Relaxed crystal structures

ZnGeAs2 (P-42c), relaxed in r2SCAN+rVV10:
{"group": "P-42c", "cell": {"a": 5.643, "c": 11.18}, "sites": [["Zn", "2e", 0, 0, 0], ["Zn", "2b", 0.5, 0, 0.25], ["Ge", "2f", 0.5, 0.5, 0], ["Ge", "2d", 0, 0.5, 0.25], ["As", "8n", 0.2464, 0.2468, 0.1247]]}

ZnSnAs2 (P-42c), relaxed in r2SCAN+rVV10:
{"group": "P-42c", "cell": {"a": 5.837, "c": 11.719}, "sites": [["Zn", "2e", 0, 0, 0], ["Zn", "2b", 0.5, 0, 0.25], ["Sn", "2f", 0.5, 0.5, 0], ["Sn", "2d", 0, 0.5, 0.25], ["As", "8n", 0.2493, 0.2254, 0.1249]]}

ZnSnAs2 (I-42d), no spin, relaxed in r2SCAN+rVV10:
{"group": "I-42d", "cell": {"a": 5.838, "c": 11.717}, "sites": [["Zn", "4a", 0, 0, 0], ["Sn", "4b", 0, 0, 0.5], ["As", "8d", 0.2261, 0.25, 0.125]]}

CdSiAs2 (P-42c), relaxed in r2SCAN+rVV10:
{"group": "P-42c", "cell": {"a": 5.876, "c": 10.994}, "sites": [["Cd", "2e", 0, 0, 0], ["Cd", "2b", 0.5, 0, 0.25], ["Si", "2f", 0.5, 0.5, 0], ["Si", "2d", 0, 0.5, 0.25], ["As", "8n", 0.2437, 0.2826, 0.1234]]}

ZnGeAs2 (Pbam), relaxed in r2SCAN+rVV10:
{"group": "Pbam", "cell": {"a": 13.963, "b": 6.59, "c": 3.97}, "sites": [["Zn", "4g", 0.0911, 0.3062, 0], ["Ge", "4h", 0.1731, 0.808, 0.5], ["As", "4g", 0.0875, 0.6834, 0], ["As", "4h", 0.1649, 0.1775, 0.5]]}

ZnSiAs2 (R3m), relaxed in r2SCAN+rVV10:
{"group": "R3m", "cell": {"a": 3.943, "c": 19.2}, "sites": [["Zn", "3a", 0, 0, 0], ["Si", "3a", 0, 0, 0.5155], ["As", "3a", 0, 0, 0.1311], ["As", "3a", 0, 0, 0.6342]]}
